Relaxed structures: amorphous Bi32Pb31Te37 oxide

A learned potential made each cell by melting and quenching, and DFT then relaxed it at 0 K.

A cell of the glass, with its volume free (Bi12O58Pb12Te14), relaxed in r2SCAN+rVV10:
96
Lattice="12.1565 0 0 0 12.1565 0 0 0 12.1565" pbc="T T T"
Te 9.83 2.82 0.256
Pb 8.479 9.782 0.427
Pb 5.947 7.112 0.618
O 4.068 11.821 0.648
O 8.628 7.642 0.928
O 5.748 2.22 1.05
O 4.709 4.889 1.035
Te 11.706 11.474 1.002
O 11.947 1.192 1.139
O 1.685 3.929 1.093
O 6.396 9.37 1.441
O 10.114 5.755 1.487
Pb 1.951 1.687 1.59
Te 0.068 4.82 1.659
O 8.686 2.489 1.755
Bi 6.757 3.875 1.915
Bi 3.326 9.347 1.987
O 1.083 11.028 1.974
O 0.911 6.348 2.274
O 4.223 7.443 2.251
O 6.771 11.911 2.353
Bi 4.872 0.731 2.463
Bi 3.608 5.403 2.743
O 8.657 10.191 2.677
Te 9.158 6.646 2.917
Te 6.729 10.142 3.146
O 4.623 10.527 3.218
Bi 8.961 0.643 3.273
O 10.511 7.77 3.481
O 3.637 2.913 3.583
O 5.575 5.128 3.59
O 2.024 8.882 3.617
O 6.645 2.75 3.838
O 1.406 1.431 3.901
O 9.712 5.041 3.855
O 10.883 11.753 4.058
Bi 1.264 10.703 4.409
Pb 0.398 7.259 4.506
O 9.5 2.038 4.922
O 7.821 11.818 4.878
O 3.963 0.507 5.001
Te 2.827 1.995 5.016
Te 5.84 3.877 5.192
Bi 9.919 10.137 5.236
O 11.952 9.443 5.297
O 7.218 5.074 5.628
Bi 11.347 1.116 5.756
Bi 9.376 4.403 5.832
O 11.629 4.826 5.889
O 2.205 4.892 6.173
O 2.395 9.937 6.329
Pb 4.945 10.64 6.341
O 9.355 6.604 6.445
O 6.555 2.599 6.588
Bi 7.977 0.941 6.686
Te 7.789 7.583 6.677
O 10.319 11.667 6.734
O 1.351 0.337 6.824
Te 0.753 4 6.943
O 8.642 9.093 7.364
O 6.38 11.909 7.572
O 10.678 2.264 7.667
Te 1.862 10.98 7.786
Pb 3 5.976 8.12
O 5.85 9.044 8.217
O 3.63 11.414 8.214
Pb 4.632 1.813 8.286
O 7.264 6.7 8.324
O 0.746 5.095 8.5
O 3.702 4.012 8.832
Pb 7.371 10.491 9.076
O 8.522 1.555 9.22
Te 10.388 1.431 9.37
Pb 7.705 4.064 9.396
Te 5.759 7.467 9.396
O 6.024 2.656 9.976
O 1.561 8.407 10.02
Pb 11.698 9.535 10.012
O 10.794 3.071 10.245
O 3.506 1.244 10.49
O 5.992 5.469 10.451
O 5.618 11.514 10.473
Pb 0.977 3.894 10.555
O 2.564 5.818 10.593
O 6.898 8.239 10.638
Bi 4.477 3.988 10.918
Te 3.805 11.608 10.931
O 4.071 8.041 11.344
O 0.255 11.171 11.444
Pb 7.01 1.115 11.458
Te 2.282 7.467 11.469
O 8.322 3.678 11.603
O 9.647 1.09 11.689
Bi 9.911 6.636 11.657
O 10.945 8.431 11.722
O 11.969 5.38 11.965

A cell of the glass, with its volume free (Bi12O60Pb12Te15), relaxed in r2SCAN+rVV10:
99
Lattice="12.1657 0 0 0 12.1657 0 0 0 12.1657" pbc="T T T"
O 5.227 7.915 0.053
Pb 8.187 4.113 0.164
Pb 10.623 1.699 0.344
Pb 7.422 11.798 0.273
O 2.408 7.44 0.402
O 2.977 10.228 0.446
O 1.681 4.397 0.502
O 0.769 1.8 0.62
O 9.987 8.34 0.849
Pb 0.172 6.178 1.014
O 10.352 10.989 1.306
Pb 7.915 7.691 1.521
Bi 4.987 9.855 1.61
O 4.529 5.704 1.661
O 8.901 5.57 1.827
O 11.235 4.258 1.945
O 7.236 10.195 1.939
O 4.899 12.006 1.901
Pb 0.977 11.895 2.101
Pb 1.116 3.232 2.774
O 11.461 1.204 2.913
Bi 3.35 7.253 2.937
O 1.638 5.888 2.982
O 9.218 2.883 3.107
O 2.394 1.072 3.202
Te 10.023 4.885 3.281
O 11.101 6.624 3.325
Bi 10.857 8.948 3.313
Te 9.682 1.068 3.533
O 8.767 8.446 3.54
O 3.249 10.438 3.564
Bi 4.161 0.239 3.857
O 1.595 8.342 4.081
Bi 7.735 10.233 4.122
O 9.992 10.944 4.156
O 5.893 8.793 4.281
O 0.594 10.838 4.29
O 11.869 4.203 4.62
Bi 4.279 4.954 4.558
Bi 0.693 6.157 4.981
Te 2.134 9.89 5.043
O 10.042 1.28 5.36
O 10.731 8.782 5.58
O 2.509 5.121 5.712
O 5.604 6.017 5.936
O 3.531 8.814 5.905
O 2.778 11.477 5.937
Bi 11.358 11.117 5.954
O 0.535 1.081 6.123
Te 5.499 8.881 6.131
O 5.695 10.725 6.229
Te 9.269 7.594 6.295
O 7.977 8.978 6.269
Pb 11.328 2.92 6.42
O 0.975 9.563 6.511
Te 2.322 1.47 6.581
O 4.711 3.741 6.955
Te 6.458 4.616 7.009
O 1.659 3.069 7.457
O 8.088 6.133 7.467
O 0.001 5.938 7.751
Bi 3.004 4.656 8.062
O 9.84 8.039 8.056
O 2.433 0.629 8.249
O 8.01 0.555 8.151
Bi 2.353 10.578 8.404
Te 5.883 12.163 8.429
O 6.932 2.889 8.461
O 0.014 11.061 8.492
Pb 12.036 8.034 8.595
O 10.529 0.91 8.661
Te 8.881 2.148 8.785
O 5.995 5.331 8.78
Pb 9.122 10.755 8.785
O 6.878 10.661 8.999
Te 11.578 4.929 9.335
O 4.39 11.093 9.274
O 3.786 3.339 9.629
Bi 7.766 6.472 9.556
Te 0.08 0.378 9.658
O 1.245 4.658 9.84
O 5.823 0.921 10.118
O 2.953 8.762 10.123
Pb 5.396 9.108 10.084
Bi 5.759 3.169 10.198
O 8.792 4.84 10.277
O 11.385 6.498 10.327
O 1.684 11.343 10.409
O 8.651 1.903 10.603
O 11.629 3.354 11.103
O 11.147 11.995 11.095
O 8.746 10.249 11.191
Pb 3.763 0.063 11.401
Te 1.36 3.099 11.367
O 6.373 5.518 11.659
Te 1.902 9.013 11.654
O 5.584 10.614 11.785
Te 4.588 6.166 12.022
Te 10.451 9.892 11.984

A cell of the glass, with its volume free (Bi14O61Pb12Te14), relaxed in r2SCAN+rVV10:
101
Lattice="12.2269 0 0 0 12.2269 0 0 0 12.2269" pbc="T T T"
Te 9.759 3.025 0.086
Pb 9.305 6.751 0.072
O 4.811 8.9 0.113
Bi 3.656 2.379 0.317
Te 0.454 5.909 0.364
O 7.352 10.494 0.366
Bi 6.398 4.372 0.728
O 1.222 7.657 0.688
O 11.914 10.391 0.737
O 8.185 2.596 0.99
O 10.817 3.813 1.434
O 5.448 2.694 1.597
O 11.14 6.69 1.639
Bi 6.232 9.439 1.813
O 2.4 3.075 1.878
O 2.679 0.378 2.111
O 8.364 5.768 2.104
O 4.825 11.002 2.057
Bi 0.305 8.918 2.222
O 2.4 9.741 2.327
O 5.554 5.643 2.363
Pb 3.608 7.047 2.688
Bi 1.014 1.646 2.931
Bi 10.348 5.269 3.096
Te 6.748 0.42 3.209
Te 3.235 11.206 3.236
O 0.436 4.986 3.512
O 7.154 10.749 3.516
Pb 4.209 3.328 3.582
Bi 6.906 6.356 3.832
O 1.433 7.638 3.95
O 5.268 8.013 4.056
O 1.2 11.703 4.112
O 5.192 0.733 4.154
O 10.484 7.317 4.247
O 2.381 2.155 4.478
O 3 5.555 4.498
O 7.926 0.746 4.669
Pb 9.23 10.893 4.787
Te 1.166 6.025 4.881
O 5.734 4.95 5.014
O 12.135 1.832 5.101
O 8.316 4.386 5.472
O 8.382 9.009 5.73
Te 6.783 3.41 5.94
Te 9.701 7.027 5.943
Bi 6.122 9.176 5.869
Bi 0.247 12.092 5.976
Te 1.616 2.833 6.116
Te 2.597 9.192 6.108
O 10.89 5.503 6.331
Pb 10.181 3.276 6.538
O 3.431 3.346 6.61
Bi 4.306 5.623 6.709
O 6.042 7.222 6.73
O 2.403 7.532 6.885
O 1.741 1.133 6.978
O 10.801 8.168 6.964
O 4.138 9.778 7.023
O 8.798 11.472 6.98
Pb 6.874 0.366 7.05
O 1.507 10.328 7.197
O 7.882 2.422 7.312
O 5.994 4.271 7.458
Bi 9.178 9.594 8.09
O 6.738 9.216 8.229
O 11.242 10.754 8.264
O 0.83 3.858 8.352
O 8.433 6.872 8.43
O 10.211 4.023 8.741
Pb 11.587 5.841 8.656
Pb 4.272 2.821 8.807
Te 6.675 7.358 8.804
Pb 3.304 11.312 8.884
O 3.945 5.036 9.023
Te 0.158 9.506 9.1
Pb 10.132 0.645 9.185
Pb 8.1 4.23 9.305
O 6.335 0.419 9.461
O 0.079 1.419 9.707
O 3.523 9.214 9.945
Te 0.664 3.154 10.086
O 1.143 10.805 10.083
O 8.572 10.769 10.053
O 10.983 9.077 10.319
O 8.469 2.018 10.37
O 2.448 2.655 10.403
O 7.191 8.082 10.575
Bi 6.517 10.148 10.59
Bi 3.677 6.087 10.807
O 5.885 2.783 10.945
O 1.625 5.734 10.927
Te 6.909 1.22 11.072
O 11.338 6.136 11.306
O 3.885 11.495 11.318
O 10.579 12.146 11.309
O 8.991 4.6 11.56
Te 3.233 9.788 11.737
Bi 9.875 10.233 11.832
Pb 0.53 12.189 11.848
O 4.178 4.524 12.191

A cell of the glass, with its volume free (Bi12O60Pb12Te15), relaxed in r2SCAN+rVV10:
99
Lattice="12.286 0 0 0 12.286 0 0 0 12.286" pbc="T T T"
O 4.579 2.812 0.263
O 0.306 5.613 0.326
Te 6.176 1.945 0.565
O 8.937 1.64 0.657
O 9.828 4.394 0.857
Bi 8.899 7.175 0.882
Pb 9.039 11.008 0.868
O 7.101 3.54 1.196
O 1.698 2.78 1.346
O 6.764 7.058 1.399
Te 0.076 9.39 1.377
O 5.305 9.62 1.537
O 4.189 5.685 1.598
O 11.457 7.758 1.717
Te 8.958 3.09 1.81
Te 2.754 6.782 2.046
O 10.983 10.395 2.137
Pb 0.791 0.897 2.287
O 5.808 1.36 2.327
O 8.457 8.947 2.323
Pb 11.723 5.489 2.439
Bi 3.414 3.383 2.463
O 1.84 5.273 2.781
O 1.272 9.406 2.792
O 11.543 2.591 3.018
Bi 6.505 8.433 2.991
O 9.269 12.278 3.13
Bi 4.588 11.963 3.226
O 2.873 1.25 3.379
O 6.676 10.968 3.497
O 3.458 7.409 3.652
Pb 10.109 8.684 3.885
O 8.412 6.952 4.258
O 0.236 6.919 4.545
Te 8.094 11.808 4.46
Te 10.788 1.919 4.635
O 12.151 0.573 4.66
O 3.264 3.698 4.829
O 4.188 10.31 4.984
O 5.047 0.67 5.073
Pb 1.919 8.391 5.054
O 8.806 10.206 5.114
O 9.229 4.323 5.237
Bi 0.954 5.065 5.337
Te 7.969 5.67 5.57
Bi 3.169 1.775 5.701
O 11.647 3.004 5.902
Te 11.555 11.134 5.961
Bi 6.639 2.128 6.188
O 10.206 0.118 6.339
Te 5.531 10.396 6.256
O 2.298 6.277 6.428
Pb 4.286 5.012 6.802
O 5.209 8.608 6.896
O 4.775 2.505 7.024
O 8.916 6.249 7.084
O 11.981 5.557 7.174
Bi 10.977 7.64 7.164
O 0.544 11.757 7.221
O 10.854 10.016 7.389
O 7.324 3.808 7.532
Pb 10.248 4.129 7.49
O 7.248 0.708 7.605
Te 2.591 11.146 7.68
O 4.702 11.179 7.777
O 0.648 8.162 7.929
O 2.551 3.978 7.996
O 2.653 0.648 8.183
Pb 9.078 11.462 8.175
Pb 0.402 1.674 8.254
Bi 1.546 6.136 8.607
O 3.719 6.914 8.588
Te 4.928 8.254 8.892
O 6.473 7.263 9.004
O 10.681 0.531 9.137
O 5.163 4.56 9.229
Te 7.005 4.393 9.316
O 10.424 7.605 9.26
O 2.332 10.346 9.323
Pb 6.291 0.651 9.618
Pb 0.077 9.572 9.643
Bi 3.361 2.956 9.728
O 11.889 5.011 10.05
Bi 8.44 8.377 10.079
O 1.393 2.011 10.217
O 7.035 2.736 10.211
O 8.386 0.178 10.515
O 0.653 7.594 10.775
Te 9.996 1.128 10.857
O 2.449 4.417 10.981
Te 11.525 6.447 11.205
O 8.028 6.69 11.234
O 6.603 9.893 11.176
O 4.555 7.963 11.519
Bi 0.717 3.47 11.732
O 9.459 8.903 11.936
O 10.806 12.092 11.865
Te 4.942 9.746 11.977
Pb 5.615 5.929 12.065

A cell of the glass, with its volume free (Bi12O58Pb12Te14), relaxed in r2SCAN+rVV10:
96
Lattice="12.0931 0 0 0 12.0931 0 0 0 12.0931" pbc="T T T"
O 8.57 2.495 0.007
Pb 10.372 8.85 0.033
O 2.701 10.412 0.039
Te 6.239 9.062 0.1
O 11.606 4.097 0.256
Te 3.375 4.251 0.251
Te 9.422 0.884 0.43
O 11.247 1.373 0.444
Pb 4.459 0.111 0.671
O 8.037 9.101 0.685
O 4.199 3.015 1.378
Te 0.432 2.992 1.501
Te 2.072 9.814 1.739
O 10.379 10.44 1.767
O 3.246 8.379 1.951
Pb 0.062 6.535 2.081
O 5.819 11.129 2.169
O 9.221 0.968 2.36
O 1.205 4.569 2.359
Bi 7.577 7.013 2.737
O 2.959 11.171 2.656
O 10.086 5.881 2.753
Te 8.779 10.447 2.765
O 11.2 2.97 2.901
O 4.865 5.52 2.866
O 8.875 8.613 3.414
Bi 4.921 3.445 3.45
O 5.99 8.193 3.505
Bi 11.046 0.627 3.569
Bi 9.414 4.122 3.777
Bi 4.134 7.24 3.813
O 3.001 2.802 4.002
Te 5.29 10.927 3.953
O 0.412 7.247 4.192
O 5.034 0.689 4.303
O 9.774 11.054 4.307
O 7.934 5.846 4.464
O 7.039 11.1 4.693
Pb 1.046 3.879 4.81
Pb 10.306 7.273 5.138
O 10.174 1.765 5.161
O 10.599 4.891 5.315
O 2.602 5.469 5.36
Pb 3.111 1.159 5.53
O 5.034 4.102 5.712
O 0.261 0.392 5.803
Bi 1.472 7.676 5.992
Pb 6.951 1.465 6.091
O 4.824 6.961 6.18
Pb 8.38 10.231 6.258
O 3.771 9.591 6.46
Bi 7.103 5.422 6.626
O 0.261 9.34 6.714
Te 3.621 4.725 6.807
Te 10.932 1.043 6.878
O 2.649 3.112 6.858
O 8.403 3.691 7.034
O 0.089 6.483 7.07
O 6.573 8.978 7.067
O 4.883 1.227 7.284
O 8.984 6.559 7.298
Bi 1.498 10.936 7.311
Te 4.829 8.396 7.416
O 11.569 2.683 7.492
Bi 10.295 4.672 7.489
O 7.705 12.024 7.481
O 5.63 4.19 8.479
O 0.035 12.062 8.454
O 6.727 6.491 8.654
O 2.224 7.494 8.914
Te 4.149 1.848 8.954
Bi 8.28 7.916 9.002
Pb 6.124 11.15 9.098
O 2.987 0.384 9.201
Bi 0.079 7.065 9.183
Te 9.806 11.245 9.331
O 1.663 10.063 9.492
O 0.561 5.102 9.646
Pb 7.942 2.563 9.754
O 9.848 0.93 9.924
Te 5.624 5.4 9.921
O 5.589 1.148 9.973
O 9.893 3.99 9.965
O 8.177 10.727 10.111
Bi 11.892 3.277 10.278
Te 2.609 8.689 10.398
O 9.555 7.05 10.454
O 6.515 8.261 10.531
Pb 1.052 12.02 10.573
O 10.896 10.543 10.724
O 7.132 4.717 10.78
O 4.506 3.872 10.893
O 1.176 8.04 11.378
O 5.826 10.778 11.554
O 2.009 3.111 11.767
Pb 9.181 5.161 11.78

A cell of the glass, with its volume free (Bi12O58Pb12Te14), relaxed in r2SCAN+rVV10:
96
Lattice="12.061 0 0 0 12.061 0 0 0 12.061" pbc="T T T"
Bi 1.134 8.747 0.084
Bi 11.052 4.811 0.193
O 9.732 0.669 0.266
O 10.937 8.447 0.418
O 4.398 0.568 0.572
O 6.443 10.17 0.552
Pb 6.931 5.841 0.91
O 0.762 11.725 0.899
Pb 2.41 1.402 1.006
O 3.877 9.693 1.03
O 10.998 2.853 1.164
O 9.361 5.669 1.338
O 7.32 0.345 1.532
O 5.201 7.359 1.501
O 2.434 6.982 1.558
Pb 8.364 2.326 1.758
O 6.083 3.971 1.945
Bi 5.427 11.563 2.05
O 11.556 5.097 2.487
Te 0.187 11.015 2.527
Te 3.778 7.744 2.677
O 7.805 6.761 2.999
Pb 8.016 8.998 3.042
Bi 0.141 3.192 3.182
Te 4.697 3.684 3.175
Te 9.641 5.847 3.21
O 4.817 1.772 3.293
O 1.922 11.108 3.251
O 11.456 0.445 3.361
O 8.711 4.273 3.571
O 8.961 1.62 3.839
O 4.138 6.263 3.807
O 6.032 8.969 4.152
O 1.843 3.93 4.672
O 5.689 3.906 4.768
Te 11.57 8.319 4.824
Bi 9.764 11.872 4.825
O 11.09 3.691 4.923
O 1.446 8.137 4.926
O 9.262 8.757 4.905
O 4.431 11.092 4.9
O 11.774 10.205 5.049
Bi 6.418 6.111 5.209
Bi 2.225 10.425 5.33
Bi 9.122 3.04 5.399
Pb 4.751 1.24 5.556
Te 5.62 9.757 5.823
O 2.116 0.657 5.87
O 7.198 0.706 6.012
O 8.447 5.991 6.079
Pb 2.764 6.591 6.059
O 10.385 1.217 6.186
O 4.046 8.848 6.319
Te 1.156 3.489 6.358
O 11.238 7.761 6.576
O 6.586 8.096 6.648
O 0.845 5.252 6.925
Bi 8.928 7.927 6.904
O 5.358 5.596 7.127
O 2.831 3.155 7.227
O 8.906 10.936 7.274
Te 7.505 0.016 7.733
O 1.319 10.897 7.716
Te 1.932 0.64 7.75
Pb 5.218 3.525 8.028
O 1.847 7.731 8.114
O 3.695 0.204 8.165
Pb 10.46 2.189 8.393
O 8.311 1.528 8.517
Pb 5.554 7.26 8.527
Bi 0.45 6.425 8.912
Pb 11.078 10.386 8.912
O 7.755 6.889 9.013
Bi 2.715 9.469 9.082
Te 8.29 5.096 9.299
O 2.217 5.265 9.522
O 6.577 4.524 9.743
O 10.524 7.873 9.707
O 11.015 0.533 9.763
Te 2.115 3.245 10.01
O 3.987 3.408 9.97
O 0.927 9.727 10.239
Pb 4.705 0.769 10.38
O 4.615 10.455 10.431
O 10.551 3.01 10.697
O 2.486 1.377 10.787
O 9.376 10.102 10.773
O 3.15 8.173 10.94
O 9.016 5.387 10.978
Te 9.539 8.278 11.238
O 0.923 6.761 11.29
Pb 7.855 11.775 11.438
Te 11.25 1.46 11.582
Bi 2.92 5.989 11.572
Te 5.035 9.112 11.73
O 1.783 3.876 11.793
